Relaxed structures: Pnma NdRhO3(011) on I41/amd ZrSiO4(110)

1 cell of NdRhO3(011) on 2 of ZrSiO4(110), with [100] along [001]; the film is strained by +2.9% and −0.9% in the plane and −1.5% along its normal. The learned potential PET-MAD placed the film on the substrate, for up to three pairs of terminations. DFT then relaxed up to 6 Å on each side of the interface, with the rest of the substrate held and the rest of the film rigid, and the same atoms of each slab alone.

The interface (20 Nd, 124 O, 20 Rh, 16 Si and 16 Zr atoms), relaxed in r2SCAN+rVV10:
196
Lattice="3.233 5.0422 0 -7.8639 5.0422 0 0 0 53.76" pbc="T T F"
O -0.949 3.938 6.639
O -3.264 8.98 6.639
O -1.353 1.093 6.653
O -3.668 6.136 6.653
Si -1.157 2.52 7.441
Si -3.473 7.562 7.441
Zr -5.092 5.04 7.684
Zr 0.456 5.04 7.684
O -2.511 2.237 8.384
O 0.185 2.816 8.398
O -4.826 7.279 8.384
O -2.131 7.858 8.398
O -3.645 4.628 9.093
O 1.903 4.628 9.093
O -6.543 5.46 9.084
O -0.994 5.46 9.084
Si -0.001 0.001 9.941
Zr -3.932 2.522 9.913
Zr 1.616 2.522 9.913
Si -2.317 5.043 9.941
O -0.136 1.362 10.801
O -2.176 3.679 10.796
O -2.451 6.404 10.801
O -4.491 8.722 10.796
O -4.95 3.677 11.396
O 0.598 3.677 11.396
O -5.228 6.406 11.393
O 0.321 6.406 11.393
Zr -1.158 2.521 12.261
Si -5.09 5.042 12.261
Si 0.459 5.042 12.261
Zr -3.473 7.563 12.261
O -6.394 4.604 13.123
O -0.846 4.604 13.123
O -3.785 5.481 13.123
O 1.763 5.481 13.123
O 0.312 2.083 13.735
O -2.628 2.959 13.735
O -2.003 7.125 13.735
O -4.943 8.002 13.735
Zr 0 0 14.597
Si -3.932 2.521 14.597
Si 1.616 2.521 14.597
Zr -2.315 5.042 14.597
O -4.078 3.889 15.458
O 1.471 3.889 15.458
O -6.101 6.195 15.458
O -0.553 6.195 15.458
O -1.012 1.153 16.071
O -1.304 3.889 16.071
O -3.327 6.195 16.071
O -3.619 8.932 16.071
Si -1.158 2.521 16.932
Zr -5.09 5.042 16.932
Zr 0.459 5.042 16.932
Si -3.473 7.563 16.932
O -2.462 2.083 17.793
O 0.147 2.959 17.793
O -4.777 7.125 17.793
O -2.169 8.002 17.793
O -3.62 4.604 18.406
O 1.929 4.604 18.406
O -6.56 5.481 18.406
O -1.011 5.481 18.406
Si 0 0 19.267
Zr -3.932 2.521 19.267
Zr 1.616 2.521 19.267
Si -2.315 5.042 19.267
O -0.153 1.376 20.105
O -2.169 3.676 20.131
O -2.472 6.421 20.108
O -4.492 8.727 20.139
O -4.961 3.7 20.755
O 0.623 3.668 20.752
O -5.278 6.419 20.801
O 0.295 6.41 20.755
Zr -1.139 2.499 21.588
Si 0.475 5.04 21.613
Zr -3.481 7.565 21.592
Si -5.102 5.044 21.664
O 1.78 5.498 22.444
O -0.815 4.569 22.474
O -3.75 5.494 22.457
O -6.361 4.578 22.586
O -1.99 7.097 22.968
O 0.311 1.963 23.052
O -2.54 2.968 23.116
O -4.869 7.965 23.171
Si -3.949 2.582 23.829
Si 1.567 2.556 23.87
Zr -2.249 5.034 23.928
Zr 3.162 4.994 24.05
O 1.246 3.984 24.523
O -4.179 3.984 24.594
O -0.644 6.312 24.759
O -6.169 6.424 25.003
Rh -4.32 5.739 25.751
O -4.7 9.672 25.992
O -2.457 5.077 26.09
O -1.016 2.65 26.759
Nd 1.241 3.192 26.836
O -5.179 4.395 26.911
Nd -1.28 7.117 26.899
O -3.829 7.226 27.051
O 0.208 5.26 27.324
Rh -3.711 9.25 27.69
Rh -1.462 4.269 27.818
O -6.694 6.256 28.284
O -3.149 3.163 28.404
Nd -1.384 1.251 28.656
Nd -4.211 5.496 28.84
O 2.417 3.941 28.872
O -1.917 6.001 29.002
O -0.549 3.409 29.366
O -5.864 3.81 29.385
Rh 1.213 2.571 29.922
Rh -1.113 7.626 29.982
O 0.398 6.393 30.557
O -4.922 6.806 30.589
O 0.068 1.168 30.956
O -3.509 4.218 30.973
Nd -1.172 4.694 31.164
Nd -4.037 8.932 31.184
O 1.309 3.928 31.551
O -2.268 6.992 31.57
Rh -3.958 5.894 32.126
Rh 1.589 5.896 32.127
O -1.357 2.823 32.702
O -5.655 4.798 32.679
Nd 1.115 2.081 33.092
Nd -3.899 2.841 33.082
O -0.097 5.546 33.286
O -4.394 7.542 33.307
O -0.45 0.334 33.686
O -3.047 4.981 33.688
Rh -1.29 4.183 34.293
Rh -3.605 9.224 34.294
O 0.465 3.377 34.9
O -2.126 8.027 34.903
O -2.482 2.823 35.304
O -6.055 5.869 35.282
Nd 1.318 5.521 35.502
Nd -3.691 6.282 35.492
O -1.216 5.547 35.889
O -4.792 8.61 35.908
Rh 1.381 2.471 36.464
Rh -0.935 7.514 36.464
O -0.316 1.374 37.017
O -3.882 4.442 37.039
Nd -1.41 3.7 37.429
Nd -6.423 4.46 37.419
O 0.946 4.119 37.645
O -2.622 7.165 37.624
O -2.975 1.953 38.024
O -5.572 6.6 38.026
Rh -3.815 5.802 38.631
Rh 1.734 5.8 38.632
O -2.06 4.996 39.238
O -4.651 9.645 39.24
O -0.716 2.446 39.619
O -5.007 4.441 39.641
Nd 1.648 2.859 39.83
Nd -1.206 7.14 39.839
O 0.547 5.187 40.245
O -3.74 7.166 40.227
Rh -1.144 4.089 40.801
Rh -3.46 9.133 40.802
O -2.84 2.993 41.354
O -6.406 6.061 41.377
Nd -1.084 1.037 41.757
Nd -3.935 5.319 41.767
O -1.58 5.73 41.989
O -5.135 8.806 41.995
O -5.44 3.519 42.282
O -0.224 3.213 42.396
Rh -0.752 7.339 43.011
Rh -6.322 7.392 42.997
O 0.729 6.115 43.64
O -4.643 6.537 43.679
O -3.305 3.959 44.04
O 0.487 0.965 44.063
Nd -3.616 8.7 44.087
Nd -0.932 4.415 44.446
O 1.69 3.594 44.628
O -1.962 6.784 44.651
Rh 1.948 5.635 45.193
Rh -3.727 5.601 45.305
O -1.074 2.434 45.874
O -5.456 4.68 45.897
Nd -6.589 6.982 46.207
Nd -3.51 2.586 46.273
O 0.336 5.377 46.261
O -2.559 4.631 46.492
O -0.141 0.099 46.818
O -4.062 6.929 46.752
Rh -3.605 8.698 46.959

The strained slab of Pnma NdRhO3(011) alone (20 Nd, 60 O and 20 Rh atoms), relaxed in r2SCAN+rVV10:
100
Lattice="3.233 5.0422 0 -7.8639 5.0422 0 0 0 34.56" pbc="T T F"
Rh -4.36 5.596 6.946
O -5.792 4.433 7.024
O -2.577 5.074 7.016
O 2.621 4.915 7.318
O -1.14 2.779 7.525
Nd 1.123 3.236 7.687
Nd -1.551 7.193 7.774
O -0.03 5.35 7.976
O -4.027 7.277 7.99
Rh -3.881 9.264 8.499
Rh -1.628 4.34 8.599
O -3.33 3.244 9.143
O -6.758 6.286 9.126
Nd -1.481 1.258 9.292
O 2.285 3.966 9.742
Nd -4.362 5.543 9.79
O -2.043 6.059 9.799
O -0.633 3.422 10.109
O -5.884 3.776 10.143
Rh 1.105 2.595 10.762
Rh -1.158 7.627 10.795
O 0.366 6.374 11.334
O -5.029 6.868 11.481
O 0.01 1.177 11.795
O -3.545 4.215 11.788
Nd -1.195 4.686 11.97
Nd -4.084 8.962 11.983
O 1.26 3.936 12.371
O -2.316 7 12.389
Rh -4.007 5.902 12.945
Rh 1.541 5.904 12.946
O -1.406 2.831 13.521
O -5.704 4.806 13.498
Nd 1.066 2.089 13.911
Nd -3.947 2.849 13.901
O -0.146 5.554 14.105
O -4.442 7.55 14.126
O -0.499 0.342 14.505
O -3.096 4.989 14.508
Rh -1.339 4.191 15.113
Rh -3.653 9.232 15.114
O 0.416 3.385 15.719
O -2.175 8.035 15.722
O -2.531 2.83 16.123
O -6.104 5.877 16.101
Nd 1.27 5.529 16.321
Nd -3.74 6.29 16.311
O -1.265 5.555 16.708
O -4.841 8.618 16.727
Rh 1.332 2.478 17.283
Rh -0.984 7.522 17.284
O -0.365 1.382 17.836
O -3.93 4.45 17.858
Nd -1.459 3.708 18.249
Nd -6.472 4.468 18.238
O -2.671 7.172 18.443
O 0.897 4.126 18.464
O -3.024 1.961 18.843
O -5.62 6.608 18.845
Rh -3.864 5.81 19.45
Rh 1.686 5.808 19.451
O -2.108 5.004 20.057
O -4.7 9.653 20.059
O -0.765 2.454 20.438
O -5.055 4.449 20.46
Nd 1.599 2.866 20.649
Nd -1.255 7.148 20.658
O -3.789 7.174 21.046
O 0.498 5.195 21.064
Rh -1.192 4.097 21.62
Rh -3.509 9.141 21.621
O -2.889 3.001 22.174
O -6.455 6.069 22.196
Nd -1.133 1.045 22.576
Nd -3.984 5.327 22.586
O -1.629 5.738 22.808
O -5.183 8.813 22.815
O -5.489 3.527 23.102
O -0.272 3.22 23.215
Rh 1.493 2.358 23.816
Rh -0.801 7.347 23.83
O 0.68 6.123 24.459
O -4.691 6.545 24.498
O 0.438 0.973 24.882
O -3.354 3.967 24.859
Nd -3.664 8.708 24.906
Nd -0.981 4.423 25.265
O 1.641 3.602 25.447
O -2.011 6.792 25.47
Rh 1.899 5.643 26.012
Rh -3.775 5.609 26.124
O -1.123 2.442 26.693
O -5.505 4.688 26.716
Nd 1.226 1.947 27.026
Nd -3.558 2.594 27.092
O 0.288 5.385 27.08
O -2.608 4.639 27.311
O 3.043 5.149 27.637
O -4.111 6.937 27.572
Rh -3.654 8.706 27.778

The interface (20 Nd, 124 O, 20 Rh, 16 Si and 16 Zr atoms), relaxed in r2SCAN+rVV10:
196
Lattice="3.233 5.0422 0 -7.8639 5.0422 0 0 0 56" pbc="T T F"
O -1.353 1.093 7.205
O -0.949 3.938 7.19
O -3.668 6.136 7.205
O -3.264 8.98 7.19
Si -1.157 2.52 7.993
Si -3.473 7.562 7.993
Zr -5.092 5.04 8.236
Zr 0.456 5.04 8.236
O -2.511 2.237 8.935
O 0.185 2.816 8.95
O -4.826 7.279 8.935
O -2.131 7.858 8.95
O -3.645 4.628 9.645
O 1.903 4.628 9.645
O -6.543 5.46 9.636
O -0.994 5.46 9.636
Si -0.001 0.001 10.492
Zr -3.932 2.522 10.464
Zr 1.616 2.522 10.464
Si -2.317 5.043 10.492
O -2.176 3.679 11.347
O -4.491 8.722 11.347
O -0.136 1.362 11.352
O -2.451 6.404 11.352
O -4.95 3.677 11.947
O 0.598 3.677 11.947
O -5.228 6.406 11.945
O 0.321 6.406 11.945
Zr -1.158 2.521 12.813
Si -5.09 5.042 12.813
Si 0.459 5.042 12.813
Zr -3.473 7.563 12.813
O -6.394 4.604 13.674
O -0.846 4.604 13.674
O -3.785 5.481 13.674
O 1.763 5.481 13.674
O 0.312 2.083 14.287
O -2.628 2.959 14.287
O -2.003 7.125 14.287
O -4.943 8.002 14.287
Zr 0 0 15.148
Si -3.932 2.521 15.148
Si 1.616 2.521 15.148
Zr -2.315 5.042 15.148
O -4.078 3.889 16.009
O 1.471 3.889 16.009
O -6.101 6.195 16.009
O -0.553 6.195 16.009
O -1.012 1.153 16.622
O -1.304 3.889 16.622
O -3.327 6.195 16.622
O -3.619 8.932 16.622
Si -1.158 2.521 17.483
Zr -5.09 5.042 17.483
Zr 0.459 5.042 17.483
Si -3.473 7.563 17.483
O -2.462 2.083 18.345
O 0.147 2.959 18.345
O -4.777 7.125 18.345
O -2.169 8.002 18.345
O -3.62 4.604 18.957
O 1.929 4.604 18.957
O -6.56 5.481 18.957
O -1.011 5.481 18.957
Si 0 0 19.819
Zr -3.932 2.521 19.819
Zr 1.616 2.521 19.819
Si -2.315 5.042 19.819
O -0.15 1.366 20.686
O -2.174 3.665 20.672
O -2.461 6.405 20.681
O -4.474 8.714 20.667
O -4.942 3.683 21.298
O 0.652 3.663 21.324
O -5.25 6.414 21.303
O 0.304 6.405 21.32
Zr -3.466 7.575 22.141
Zr -1.175 2.514 22.164
Si -5.113 5.047 22.161
Si 0.47 5.032 22.181
O -6.405 4.594 23.025
O -0.878 4.554 22.957
O -3.818 5.487 23.028
O 1.762 5.52 23.053
O -2.031 7.097 23.63
O -4.864 8.032 23.62
O 0.264 2.103 23.689
O -2.647 2.956 23.724
Zr -2.361 5.049 24.416
Si -6.202 7.584 24.438
Zr -7.821 5.091 24.546
Si -0.711 7.406 24.549
O -5.978 6.159 25.148
O 1.549 3.957 25.2
O -0.54 5.921 25.167
O -4.282 3.626 25.515
O -2.988 5.71 26.322
O -0.956 2.706 26.779
Rh -2.733 3.763 26.845
O -7.714 5.105 26.766
Nd 0.504 4.715 27.109
Nd -5.276 5.501 27.272
O -0.151 7.021 27.602
O -6.133 7.661 27.7
Rh 0.029 1.671 28.212
O -1.643 4.645 28.211
Rh -1.977 6.558 28.395
O -5.385 3.611 28.735
O 1.703 5.447 28.969
Nd -4.565 8.585 29.216
O -3.914 6.214 29.271
Nd -2.443 2.797 29.587
O -0.139 3.05 29.718
O -6.802 5.68 29.685
O -0.968 6.302 30.071
Rh -5.095 4.871 30.393
Rh 0.468 4.872 30.522
O 1.99 3.648 31.135
O -3.379 4.11 31.199
O -3.01 8.502 31.47
O -1.89 1.418 31.577
Nd 0.495 1.842 31.68
Nd -2.482 6.194 31.784
O -0.676 4.215 32.127
O -4.963 6.194 32.108
Rh -2.366 3.118 32.683
Rh -4.682 8.162 32.684
O -0.83 7.064 33.236
O -7.629 5.089 33.258
Nd -5.157 4.347 33.649
Nd 0.926 5.107 33.639
O 1.495 2.769 33.843
O -2.801 4.766 33.864
O -1.455 2.205 34.245
O -3.489 7.642 34.243
Rh 0.302 1.407 34.85
Rh -2.013 6.448 34.851
O -0.534 5.25 35.46
O -5.807 5.643 35.457
O -4.463 3.093 35.839
O 2.343 5.088 35.861
Nd -2.099 3.506 36.049
Nd -4.953 7.787 36.059
O 0.376 2.771 36.446
O -3.2 5.834 36.465
Rh -4.891 4.737 37.021
Rh 0.657 4.738 37.021
O -2.29 1.666 37.596
O -3.355 8.683 37.574
Nd 0.182 0.924 37.986
Nd -1.598 6.726 37.976
O -1.03 4.388 38.181
O -5.326 6.384 38.202
O -3.98 3.824 38.583
O 1.85 4.219 38.581
Rh -2.223 3.026 39.188
Rh -4.537 8.066 39.189
O -0.468 2.22 39.795
O -3.059 6.869 39.797
O -6.988 4.712 40.176
O -0.182 6.707 40.198
Nd 0.386 4.364 40.396
Nd -4.624 5.124 40.387
O -2.148 4.39 40.783
O -5.725 7.453 40.802
Rh 0.448 1.313 41.358
Rh -1.868 6.357 41.359
O -4.814 3.284 41.934
O 1.984 5.259 41.911
Nd -2.343 2.543 42.324
Nd -4.123 8.345 42.314
O 0.009 2.966 42.577
O -3.525 6.048 42.579
O -6.434 5.464 42.906
O -0.677 5.857 42.935
Rh -4.693 4.618 43.562
Rh 0.804 4.618 43.601
O -2.953 3.828 44.168
O -5.586 8.404 44.17
O -2.606 8.35 44.646
O -1.734 1.192 44.796
Nd 0.662 1.592 44.805
Nd -2.072 6.043 44.815
O -0.355 3.982 45.223
O -4.64 5.867 45.167
Rh -4.392 7.886 45.735
Rh -2.161 3.005 45.818
O -4.234 9.78 46.451
O -0.627 7.299 46.553
O -6.052 7.485 46.766
Nd -5.163 4.314 46.915
Nd 1.252 4.681 46.854
O -2.616 4.567 46.998
O -3.091 7.308 47.198
Rh -1.539 5.979 47.706
O -0.096 5.345 48.628

The strained slab of Pnma NdRhO3(011) alone (20 Nd, 60 O and 20 Rh atoms), relaxed in r2SCAN+rVV10:
100
Lattice="3.233 5.0422 0 -7.8639 5.0422 0 0 0 38.4" pbc="T T F"
O -3.941 4.505 7.818
Rh -2.976 3.223 8.67
O -1.087 2.374 9.102
O -0.499 6.62 9.284
Nd 0.219 4.264 9.514
O -7.422 4.822 9.543
Nd -5.215 5.325 9.573
O -6.164 7.484 9.913
O -2.145 4.552 9.986
Rh -2.096 6.47 10.497
Rh 0.022 1.455 10.579
O -5.185 3.481 11.045
O 1.545 5.398 11.111
Nd -4.539 8.512 11.448
Nd -2.621 2.71 11.499
O -3.941 6.182 11.539
O -0.34 3.224 11.716
O -6.85 5.609 12.113
O -1.054 6.103 12.149
Rh -5.088 4.802 12.665
Rh 0.416 4.845 12.706
O 1.914 3.619 13.324
O -3.323 3.996 13.29
O -1.955 1.424 13.695
O -3.008 8.431 13.694
Nd 0.376 1.876 13.896
Nd -2.499 6.116 13.952
O -0.717 4.186 14.308
O -5.004 6.165 14.289
Rh -2.407 3.088 14.864
Rh -4.724 8.132 14.864
O -7.67 5.06 15.439
O -0.871 7.035 15.417
Nd -5.199 4.318 15.829
Nd 0.885 5.078 15.819
O 1.454 2.74 16.024
O -2.843 4.736 16.044
O -1.496 2.176 16.426
O -3.53 7.613 16.424
Rh 0.261 1.377 17.031
Rh -2.054 6.418 17.032
O -0.576 5.221 17.64
O -5.848 5.614 17.638
O -4.504 3.064 18.019
O 2.302 5.059 18.041
Nd -2.14 3.476 18.23
Nd -4.995 7.758 18.239
O 0.335 2.742 18.627
O -3.242 5.805 18.645
Rh -4.932 4.707 19.201
Rh 0.616 4.709 19.202
O -2.331 1.637 19.777
O -3.396 8.653 19.754
Nd 0.141 0.895 20.167
Nd -1.64 6.697 20.157
O -1.071 4.359 20.361
O -5.367 6.355 20.382
O -4.021 3.795 20.764
O 1.809 4.19 20.761
Rh -2.264 2.996 21.368
Rh -4.579 8.037 21.369
O -0.509 2.191 21.975
O -3.1 6.84 21.978
O -7.029 4.683 22.357
O -0.223 6.678 22.379
Nd 0.345 4.335 22.577
Nd -4.665 5.095 22.567
O -2.19 4.36 22.964
O -5.766 7.424 22.983
Rh 0.407 1.284 23.539
Rh -1.909 6.328 23.54
O -4.855 3.255 24.114
O 1.943 5.23 24.092
Nd -2.384 2.514 24.505
Nd -4.164 8.316 24.494
O -0.033 2.937 24.758
O -3.566 6.019 24.76
O -6.475 5.434 25.087
O -0.718 5.828 25.116
Rh -4.734 4.589 25.742
Rh 0.763 4.588 25.782
O -2.994 3.798 26.349
O -5.627 8.375 26.35
O -2.647 8.321 26.826
O -1.776 1.163 26.977
Nd 0.621 1.563 26.986
Nd -2.113 6.014 26.995
O -4.681 5.838 27.348
O -0.396 3.952 27.403
Rh -4.434 7.856 27.916
Rh -2.202 2.976 27.998
O -4.275 9.751 28.632
O -0.668 7.269 28.733
O -6.094 7.456 28.947
Nd 1.211 4.652 29.035
Nd -5.204 4.284 29.096
O -2.657 4.537 29.179
O -3.132 7.279 29.379
Rh -1.58 5.949 29.887
O -0.137 5.316 30.808

The interface (20 Nd, 124 O, 20 Rh, 16 Si and 16 Zr atoms), relaxed in r2SCAN+rVV10:
196
Lattice="3.233 5.0422 0 -7.8639 5.0422 0 0 0 53.76" pbc="T T F"
O -1.353 1.093 6.69
O -0.949 3.938 6.676
O -3.668 6.136 6.69
O -3.264 8.98 6.676
Si -1.157 2.52 7.478
Si -3.473 7.562 7.478
Zr -5.092 5.04 7.721
Zr 0.456 5.04 7.721
O -2.511 2.237 8.421
O 0.185 2.816 8.435
O -4.826 7.279 8.421
O -2.131 7.858 8.435
O -3.645 4.628 9.13
O 1.903 4.628 9.13
O -6.543 5.46 9.121
O -0.994 5.46 9.121
Si -0.001 0.001 9.978
Zr -3.932 2.522 9.95
Zr 1.616 2.522 9.95
Si -2.317 5.043 9.978
O -0.136 1.362 10.838
O -2.176 3.679 10.833
O -2.451 6.404 10.838
O -4.491 8.722 10.833
O -4.95 3.677 11.432
O 0.598 3.677 11.432
O -5.228 6.406 11.43
O 0.321 6.406 11.43
Zr -1.158 2.521 12.298
Si -5.09 5.042 12.298
Si 0.459 5.042 12.298
Zr -3.473 7.563 12.298
O -6.394 4.604 13.159
O -0.846 4.604 13.159
O -3.785 5.481 13.159
O 1.763 5.481 13.159
O 0.312 2.083 13.772
O -2.628 2.959 13.772
O -2.003 7.125 13.772
O -4.943 8.002 13.772
Zr 0 0 14.633
Si -3.932 2.521 14.633
Si 1.616 2.521 14.633
Zr -2.315 5.042 14.633
O -4.078 3.889 15.495
O 1.471 3.889 15.495
O -6.101 6.195 15.495
O -0.553 6.195 15.495
O -1.012 1.153 16.107
O -1.304 3.889 16.107
O -3.327 6.195 16.107
O -3.619 8.932 16.107
Si -1.158 2.521 16.969
Zr -5.09 5.042 16.969
Zr 0.459 5.042 16.969
Si -3.473 7.563 16.969
O -2.462 2.083 17.83
O 0.147 2.959 17.83
O -4.777 7.125 17.83
O -2.169 8.002 17.83
O -3.62 4.604 18.443
O 1.929 4.604 18.443
O -6.56 5.481 18.443
O -1.011 5.481 18.443
Si 0 0 19.304
Zr -3.932 2.521 19.304
Zr 1.616 2.521 19.304
Si -2.315 5.042 19.304
O -0.146 1.371 20.148
O -2.157 3.672 20.153
O -2.466 6.407 20.177
O -4.485 8.713 20.166
O -4.93 3.67 20.812
O 0.619 3.663 20.811
O -5.273 6.42 20.806
O 0.3 6.382 20.756
Zr -1.143 2.504 21.618
Si -5.13 5.045 21.66
Si 0.47 5.042 21.655
Zr -3.484 7.59 21.659
O -6.418 4.55 22.505
O -3.813 5.526 22.493
O 1.773 5.529 22.48
O -0.812 4.608 22.558
O -2.693 3.017 22.941
O 0.235 2.061 23.15
O -4.863 7.978 23.197
O -1.98 7.018 23.265
Zr -2.377 5.008 23.868
Si -3.851 2.498 23.965
Si -6.254 7.524 23.958
Zr 3.147 5.085 24.062
O 1.335 3.949 24.563
O -6.045 6.058 24.61
O -4.114 3.965 24.689
O -0.025 6.467 25.016
Rh -2.657 3.316 26.037
O -2.289 5.314 26.008
O -0.378 0.427 26.059
Nd -4.95 5.527 26.622
Nd 0.659 4.694 26.681
O 1.606 2.543 26.808
O -3.77 7.468 26.966
O -4.337 3.084 27.086
O -1.141 3.077 27.16
Rh 0.118 1.688 27.719
Rh -2.178 6.605 27.7
O -6.408 5.303 28.401
O -0.45 5.768 28.413
O -3.395 5.185 28.772
Nd -4.629 8.467 28.843
O 0.837 3.075 29.036
Nd -2.867 2.832 29.084
O 2.089 5.695 29.193
O -2.175 7.816 29.397
Rh -5.139 4.78 29.93
Rh 0.408 4.799 29.984
O -4.874 6.767 30.524
O -1.3 3.734 30.555
Nd 0.427 1.695 30.906
Nd -2.373 6.002 30.927
O -6.838 4.456 31.096
O -0.022 6.496 31.125
O 1.32 3.868 31.521
O -3.947 4.263 31.518
Rh -2.471 3.068 32.127
Rh -4.788 8.112 32.126
O -0.993 1.871 32.735
O -3.032 7.306 32.733
O -1.689 4.756 33.114
O -5.979 6.751 33.136
Nd -5.412 4.408 33.334
Nd 0.675 5.169 33.325
O -3.659 2.455 33.74
O -4.713 9.476 33.721
Rh 0.198 1.359 34.297
Rh -2.116 6.399 34.296
O -3.813 5.303 34.849
O 0.485 3.329 34.871
Nd -2.057 3.347 35.252
Nd -4.907 7.629 35.262
O -1.488 1.009 35.456
O -2.551 8.047 35.477
O -1.205 5.487 35.858
O -6.472 5.882 35.856
Rh -4.996 4.687 36.464
Rh 0.552 4.688 36.463
O -3.517 3.49 37.073
O 2.307 3.883 37.07
O -0.64 3.328 37.474
O -4.213 6.375 37.452
Nd -0.072 0.984 37.672
Nd -1.849 6.787 37.662
O -6.183 4.074 38.078
O 0.626 6.052 38.059
Rh -2.326 2.978 38.634
Rh -4.641 8.018 38.634
O -2.04 4.947 39.209
O -6.338 6.922 39.187
Nd 0.432 4.206 39.599
Nd -4.581 4.966 39.589
O -4.013 2.628 39.794
O 2.788 4.624 39.815
O -1.133 2.458 40.194
O -3.73 7.106 40.196
Rh 0.343 1.264 40.802
Rh -1.973 6.307 40.801
O -6.042 5.109 41.41
O -0.218 5.501 41.408
O 1.126 2.951 41.789
O -3.165 4.947 41.811
Nd -4.395 8.423 42.047
Nd -2.536 2.615 42.075
O -0.824 0.659 42.436
O -1.868 7.685 42.391
Rh 0.701 4.615 43.008
Rh -4.861 4.65 43.01
O -4.589 6.609 43.575
O -1.013 3.579 43.743
Nd -2.082 5.849 43.892
Nd 0.659 1.636 44.178
O -6.484 4.377 44.216
O 0.266 6.279 44.168
O 1.715 3.806 44.585
O -3.703 4.168 44.642
Rh -4.406 7.913 45.21
Rh -2.286 2.795 45.382
O -2.62 7.265 45.782
O -0.798 1.668 46.015
O -5.616 6.68 46.158
Nd -5.18 4.474 46.428
Nd 1.4 4.849 46.577
O -4.3 9.22 46.736
O -1.875 4.143 46.764
Rh -1.681 5.929 46.825
O -0.18 7.104 46.896

The strained slab of Pnma NdRhO3(011) alone (20 Nd, 60 O and 20 Rh atoms), relaxed in r2SCAN+rVV10:
100
Lattice="3.233 5.0422 0 -7.8639 5.0422 0 0 0 34.56" pbc="T T F"
O 0.882 2.062 7.018
Rh -3.168 3.105 7.021
O -2.854 4.968 6.955
O -1.439 7.172 7.056
Nd -5.385 5.558 7.327
Nd 0.271 4.253 7.492
O 2.394 4.847 7.735
O -4.144 7.237 7.924
O -1.59 2.776 8.095
Rh -2.486 6.292 8.462
Rh -0.216 1.436 8.623
O -6.481 5.303 9.248
O -0.627 5.597 9.154
O 0.738 3.11 9.587
O -3.552 4.997 9.667
Nd -4.754 8.544 9.728
Nd -3.031 2.673 9.975
O -2.268 7.739 10.094
O 1.954 5.811 10.286
Rh -5.266 4.706 10.778
Rh 0.287 4.725 10.783
O -1.408 3.653 11.347
O -4.997 6.708 11.334
Nd 0.347 1.694 11.728
Nd -2.514 5.939 11.732
O -3.743 9.453 11.938
O -0.181 6.379 11.999
O 1.207 3.803 12.34
O -4.061 4.198 12.338
Rh -2.584 3.003 12.946
Rh -4.901 8.046 12.945
O -1.106 1.806 13.555
O -3.145 7.241 13.552
O -1.802 4.691 13.933
O -6.092 6.686 13.956
Nd 0.562 5.103 14.144
Nd -5.525 4.343 14.153
O -4.826 9.411 14.541
O -0.539 7.432 14.559
Rh 0.085 1.294 15.116
Rh -2.229 6.334 15.115
O 0.372 3.263 15.691
O -3.926 5.238 15.668
Nd -2.17 3.281 16.071
Nd -5.02 7.564 16.081
O 1.632 5.986 16.276
O -2.664 7.982 16.296
O -1.318 5.421 16.678
O -6.585 5.816 16.675
Rh -5.109 4.622 17.284
Rh 0.439 4.623 17.283
O -3.63 3.425 17.892
O 2.194 3.817 17.89
O -0.753 3.263 18.293
O -4.326 6.309 18.271
Nd -0.185 0.919 18.491
Nd -1.962 6.722 18.482
O 0.513 5.987 18.878
O -3.063 9.05 18.897
Rh -2.439 2.912 19.454
Rh -4.754 7.953 19.453
O -2.153 4.882 20.028
O -6.451 6.857 20.006
Nd 0.319 4.14 20.419
Nd -4.694 4.9 20.409
O 2.675 4.558 20.634
O -0.893 7.605 20.613
O -1.246 2.393 21.013
O -3.843 7.04 21.015
Rh 0.23 1.198 21.621
Rh -2.086 6.242 21.62
O -6.155 5.043 22.23
O -0.331 5.436 22.227
O 1.013 2.886 22.608
O -3.278 4.881 22.631
Nd -2.649 2.55 22.894
Nd -4.508 8.358 22.866
O -1.981 7.62 23.21
O 2.296 5.636 23.255
Rh 0.588 4.549 23.828
Rh -4.974 4.585 23.83
O -4.702 6.544 24.394
O -1.126 3.514 24.562
Nd -2.195 5.784 24.712
Nd 0.546 1.571 24.998
O -6.597 4.311 25.035
O 0.153 6.214 24.987
O 1.602 3.74 25.404
O -3.816 4.103 25.461
Rh -4.519 7.848 26.029
Rh -2.399 2.729 26.202
O -2.733 7.199 26.601
O -0.911 1.603 26.835
O -5.729 6.614 26.977
Nd -5.293 4.409 27.247
Nd 1.287 4.783 27.396
O -1.988 4.077 27.584
Rh -1.794 5.864 27.644
O -4.413 9.155 27.555
O -0.293 7.039 27.715
